Relaxed structures from a DFT study of the gas-phase abstraction BBr3 + CH3 → BBr2 + CH3Br

They can include metastable forms and fragments. Learned potentials proposed many of the starting structures.

A free molecule (1 B and 2 Br atoms, doublet), relaxed in ωB97X-D3(BJ):
3
pbc="F F F"
Br -1.033 -0.65 1.175
B 0.445 0.141 0.33
Br 0.588 0.508 -1.505

A free molecule (1 Br, 1 C and 3 H atoms, singlet), relaxed in ωB97X-D3(BJ):
5
pbc="F F F"
C -0.07 0.007 0.164
H -0.323 -1.012 0.477
H 0.675 0.444 0.838
H -0.969 0.633 0.126
Br 0.688 -0.073 -1.605
